Relaxed structures from a DFT study of cyclo[C(CHCH)CHCHCHCH] adsorbed on Co(0001)

They can include metastable forms and reference structures, such as a clean host or a free molecule. Learned potentials proposed many of the starting structures, and made any amorphous part.

A slab (C7Co64H6, net moment 102.4 μB), relaxed in rev-vdW-DF2 with the first 32 atoms held:
77
Lattice="9.913 0 0 -4.9565 8.5849 0 0 0 22.5" pbc="T T F"
Co 0 1.431 6
Co 2.478 1.431 6
Co 4.957 1.431 6
Co 7.435 1.431 6
Co -1.239 3.577 6
Co 1.239 3.577 6
Co 3.717 3.577 6
Co 6.196 3.577 6
Co -2.478 5.723 6
Co 0 5.723 6
Co 2.478 5.723 6
Co 4.957 5.723 6
Co -3.717 7.87 6
Co -1.239 7.87 6
Co 1.239 7.87 6
Co 3.717 7.87 6
Co 1.239 0.715 8.001
Co 3.717 0.715 8.001
Co 6.196 0.715 8.001
Co 8.674 0.715 8.001
Co 0 2.862 8.001
Co 2.478 2.862 8.001
Co 4.957 2.862 8.001
Co 7.435 2.862 8.001
Co -1.239 5.008 8.001
Co 1.239 5.008 8.001
Co 3.717 5.008 8.001
Co 6.196 5.008 8.001
Co -2.478 7.154 8.001
Co 0 7.154 8.001
Co 2.478 7.154 8.001
Co 4.957 7.154 8.001
Co 0.007 1.432 10.026
Co 2.481 1.43 10.026
Co 4.953 1.421 10.047
Co 7.433 1.426 10.028
Co -1.238 3.578 10.029
Co 1.239 3.594 10.043
Co 3.723 3.571 10.04
Co 6.188 3.572 10.04
Co -2.475 5.721 10.034
Co 0.019 5.724 10.05
Co 4.96 5.72 10.034
Co -3.715 7.869 10.032
Co -1.228 7.876 10.031
Co 1.252 7.871 10.048
Co 3.712 7.864 10.034
Co 2.473 5.728 10.055
Co 2.451 2.845 11.945
Co 1.244 0.71 11.977
Co 3.675 0.714 12.047
Co 6.235 0.746 12.03
Co 8.697 0.717 11.95
Co -0.004 2.841 11.961
Co 4.965 2.877 12.018
Co 7.461 2.874 11.955
Co -1.239 5 11.968
Co 3.725 4.994 11.968
Co 6.2 5.005 11.971
Co -0.041 7.142 11.971
Co 2.514 7.146 12.027
Co -2.49 7.162 11.959
Co 4.971 7.15 11.964
Co 1.246 4.973 12.084
C 4.861 1.344 13.434
H 4.759 2.38 13.888
C 1.058 7.732 13.946
C 0.569 5.421 14.025
C -0.034 6.763 13.956
C 2.321 7 14.042
C 5.896 0.59 14.059
C 2.003 5.576 14.051
H 2.686 4.822 14.445
H -0.995 6.999 14.417
H 0.051 4.57 14.47
H 3.208 7.416 14.525
H 6.602 1.09 14.737

A slab (C7Co64H6, net moment 102 μB), relaxed in rev-vdW-DF2 with the first 32 atoms held:
77
Lattice="9.913 0 0 -4.9565 8.5849 0 0 0 22.5" pbc="T T F"
Co 0 1.431 6
Co 2.478 1.431 6
Co 4.957 1.431 6
Co 7.435 1.431 6
Co -1.239 3.577 6
Co 1.239 3.577 6
Co 3.717 3.577 6
Co 6.196 3.577 6
Co -2.478 5.723 6
Co 0 5.723 6
Co 2.478 5.723 6
Co 4.957 5.723 6
Co -3.717 7.87 6
Co -1.239 7.87 6
Co 1.239 7.87 6
Co 3.717 7.87 6
Co 1.239 0.715 8.001
Co 3.717 0.715 8.001
Co 6.196 0.715 8.001
Co 8.674 0.715 8.001
Co 0 2.862 8.001
Co 2.478 2.862 8.001
Co 4.957 2.862 8.001
Co 7.435 2.862 8.001
Co -1.239 5.008 8.001
Co 1.239 5.008 8.001
Co 3.717 5.008 8.001
Co 6.196 5.008 8.001
Co -2.478 7.154 8.001
Co 0 7.154 8.001
Co 2.478 7.154 8.001
Co 4.957 7.154 8.001
Co 0.012 1.425 10.021
Co 2.486 1.433 10.015
Co 4.959 1.434 10.017
Co 7.44 1.45 10.044
Co -1.248 3.571 10.036
Co -2.479 5.717 10.035
Co 0.006 5.722 10.047
Co 2.48 5.721 10.046
Co 4.962 5.707 10.038
Co -3.712 7.867 10.03
Co -1.235 7.867 10.033
Co 1.239 7.874 10.034
Co 3.72 7.868 10.023
Co 1.249 3.576 10.051
Co 3.719 3.58 10.051
Co 6.205 3.578 10.054
Co -0.005 2.829 11.948
Co 1.251 0.726 11.969
Co 3.708 0.718 11.951
Co 6.208 0.716 11.961
Co 8.693 0.708 11.956
Co 4.952 2.809 11.974
Co -1.23 5.003 11.963
Co 1.229 5.014 12.019
Co 6.213 5.043 12.021
Co 3.709 5.066 12.021
Co -2.472 7.168 11.963
Co -0.004 7.165 11.975
Co 2.477 7.191 11.959
Co 4.96 7.186 11.956
Co 2.448 2.857 12.061
Co 7.467 2.853 12.098
C 2.526 4.197 13.451
C 5.009 4.078 13.94
H 1.59 4.64 13.913
C 6.715 2.449 14.042
C 5.258 2.641 13.96
C 6.293 4.769 14.035
C 7.339 3.745 14.072
C 3.71 4.719 14.053
H 4.549 1.951 14.424
H 7.165 1.554 14.476
H -1.581 3.932 14.484
H 6.4 5.741 14.521
H 3.646 5.587 14.723

A slab (C7Co64H6, net moment 102.5 μB), relaxed in rev-vdW-DF2 with the first 32 atoms held:
77
Lattice="9.913 0 0 -4.9565 8.5849 0 0 0 22.5" pbc="T T F"
Co 0 1.431 6
Co 2.478 1.431 6
Co 4.957 1.431 6
Co 7.435 1.431 6
Co -1.239 3.577 6
Co 1.239 3.577 6
Co 3.717 3.577 6
Co 6.196 3.577 6
Co -2.478 5.723 6
Co 0 5.723 6
Co 2.478 5.723 6
Co 4.957 5.723 6
Co -3.717 7.87 6
Co -1.239 7.87 6
Co 1.239 7.87 6
Co 3.717 7.87 6
Co 1.239 0.715 8.001
Co 3.717 0.715 8.001
Co 6.196 0.715 8.001
Co 8.674 0.715 8.001
Co 0 2.862 8.001
Co 2.478 2.862 8.001
Co 4.957 2.862 8.001
Co 7.435 2.862 8.001
Co -1.239 5.008 8.001
Co 1.239 5.008 8.001
Co 3.717 5.008 8.001
Co 6.196 5.008 8.001
Co -2.478 7.154 8.001
Co 0 7.154 8.001
Co 2.478 7.154 8.001
Co 4.957 7.154 8.001
Co 0.021 1.421 10.04
Co 2.473 1.438 10.038
Co 4.961 1.433 10.027
Co 7.44 1.429 10.031
Co -1.233 3.589 10.035
Co 3.702 3.575 10.034
Co 6.188 3.585 10.02
Co -2.467 5.717 10.037
Co 2.48 5.73 10.024
Co 4.961 5.728 10.028
Co -3.714 7.881 10.039
Co -1.231 7.87 10.04
Co 1.236 7.865 10.043
Co 3.72 7.877 10.037
Co 1.24 3.576 10.059
Co -0.002 5.72 10.057
Co 7.375 2.869 11.941
Co 3.728 0.721 11.961
Co 6.188 0.718 11.963
Co 8.652 0.728 11.988
Co -0.084 2.828 11.987
Co 2.485 2.881 12.04
Co 4.957 2.869 11.953
Co 1.314 5.045 12.028
Co 3.736 5.019 11.955
Co 6.193 5.012 11.971
Co -2.492 7.144 11.95
Co 4.959 7.147 11.963
Co -0.003 7.167 12.024
Co 2.505 7.172 11.964
Co 1.257 0.689 12.057
Co -1.271 4.986 12.075
C 0.061 5.693 13.403
C 1.775 3.22 13.941
C 0.297 3.267 13.934
C 0.954 0.999 14.046
C 2.159 1.814 13.975
C -0.189 1.909 13.98
C -0.49 4.509 13.991
H -0.089 6.661 13.963
H 8.718 1.63 14.313
H 3.113 1.47 14.381
H 2.358 4 14.435
H 0.917 0.043 14.57
H -1.281 4.571 14.752

A slab (C7Co64H6, net moment 102.2 μB), relaxed in rev-vdW-DF2 with the first 32 atoms held:
77
Lattice="9.913 0 0 -4.9565 8.5849 0 0 0 22.5" pbc="T T F"
Co 0 1.431 6
Co 2.478 1.431 6
Co 4.957 1.431 6
Co 7.435 1.431 6
Co -1.239 3.577 6
Co 1.239 3.577 6
Co 3.717 3.577 6
Co 6.196 3.577 6
Co -2.478 5.723 6
Co 0 5.723 6
Co 2.478 5.723 6
Co 4.957 5.723 6
Co -3.717 7.87 6
Co -1.239 7.87 6
Co 1.239 7.87 6
Co 3.717 7.87 6
Co 1.239 0.715 8.001
Co 3.717 0.715 8.001
Co 6.196 0.715 8.001
Co 8.674 0.715 8.001
Co 0 2.862 8.001
Co 2.478 2.862 8.001
Co 4.957 2.862 8.001
Co 7.435 2.862 8.001
Co -1.239 5.008 8.001
Co 1.239 5.008 8.001
Co 3.717 5.008 8.001
Co 6.196 5.008 8.001
Co -2.478 7.154 8.001
Co 0 7.154 8.001
Co 2.478 7.154 8.001
Co 4.957 7.154 8.001
Co 0.024 1.421 10.024
Co 4.946 1.429 10.049
Co 7.443 1.432 10.025
Co -1.239 3.581 10.048
Co 3.724 3.582 10.011
Co 6.193 3.576 10.038
Co -2.466 5.724 10.049
Co 2.471 5.717 10.029
Co 4.968 5.73 10.021
Co -3.708 7.876 10.034
Co -1.237 7.878 10.031
Co 1.244 7.869 10.022
Co 3.719 7.866 10.023
Co 2.483 1.424 10.057
Co 1.24 3.573 10.059
Co 0.014 5.712 10.055
Co 3.743 5.057 11.933
Co 0.023 7.16 11.948
Co 1.223 0.734 12.044
Co 6.209 0.71 11.956
Co 8.663 0.708 11.954
Co -0.097 2.848 12.017
Co 7.402 2.842 11.971
Co 2.535 2.894 11.978
Co 4.954 2.876 11.984
Co -1.234 5.011 12.024
Co 6.195 5.017 11.968
Co -2.484 7.155 11.967
Co 2.474 7.156 11.965
Co 4.949 7.165 11.956
Co 3.749 0.688 12.056
Co 1.274 5.013 12.089
C 0.02 4.198 13.437
C 2.401 0.477 13.985
C 3.696 1.136 14.048
C 1.359 1.496 13.952
C 3.454 2.576 13.986
C 2.031 2.81 13.952
C 1.326 4.096 14.014
H -0.728 4.818 14.001
H 4.189 3.321 14.306
H 0.391 1.362 14.438
H -2.718 8.06 14.388
H 4.563 0.701 14.546
H 1.668 4.819 14.769

A slab (C7Co64H6, net moment 102.2 μB), relaxed in rev-vdW-DF2 with the first 32 atoms held:
77
Lattice="9.913 0 0 -4.9565 8.5849 0 0 0 22.5" pbc="T T F"
Co 0 1.431 6
Co 2.478 1.431 6
Co 4.957 1.431 6
Co 7.435 1.431 6
Co -1.239 3.577 6
Co 1.239 3.577 6
Co 3.717 3.577 6
Co 6.196 3.577 6
Co -2.478 5.723 6
Co 0 5.723 6
Co 2.478 5.723 6
Co 4.957 5.723 6
Co -3.717 7.87 6
Co -1.239 7.87 6
Co 1.239 7.87 6
Co 3.717 7.87 6
Co 1.239 0.715 8.001
Co 3.717 0.715 8.001
Co 6.196 0.715 8.001
Co 8.674 0.715 8.001
Co 0 2.862 8.001
Co 2.478 2.862 8.001
Co 4.957 2.862 8.001
Co 7.435 2.862 8.001
Co -1.239 5.008 8.001
Co 1.239 5.008 8.001
Co 3.717 5.008 8.001
Co 6.196 5.008 8.001
Co -2.478 7.154 8.001
Co 0 7.154 8.001
Co 2.478 7.154 8.001
Co 4.957 7.154 8.001
Co -0.003 1.429 10.038
Co 2.478 1.435 10.048
Co 7.44 1.435 10.011
Co -1.228 3.583 10.021
Co 1.251 3.577 10.049
Co 6.188 3.57 10.029
Co -2.478 5.719 10.023
Co 0.008 5.729 10.034
Co 2.48 5.732 10.031
Co 4.96 5.723 10.022
Co -3.709 7.871 10.025
Co -1.216 7.859 10.024
Co 3.707 7.868 10.048
Co 4.957 1.426 10.06
Co 3.731 3.565 10.055
Co 1.244 7.862 10.057
Co 7.459 2.909 11.934
Co 3.739 5.014 11.949
Co 1.205 0.695 11.971
Co 3.62 0.701 12.019
Co 6.252 0.746 11.98
Co 8.672 0.73 11.983
Co -0.002 2.87 11.968
Co 2.482 2.864 12.024
Co -1.249 5.017 11.955
Co 1.231 5.009 11.967
Co 6.19 5.009 11.965
Co -2.491 7.146 11.953
Co 4.969 7.149 11.956
Co -0.018 7.169 12.044
Co 4.992 2.867 12.088
Co 2.509 7.128 12.055
C 3.736 2.055 13.437
C 7.159 0.409 13.989
C 5.739 0.658 13.953
C 5.042 1.949 14.013
H 2.989 2.676 14.001
C 1.128 6.906 13.986
C 2.43 7.553 14.05
C 0.098 7.935 13.952
H 7.903 1.147 14.308
H 0.956 5.906 14.388
H -0.874 7.811 14.434
H 3.291 7.108 14.551
H 5.388 2.671 14.767
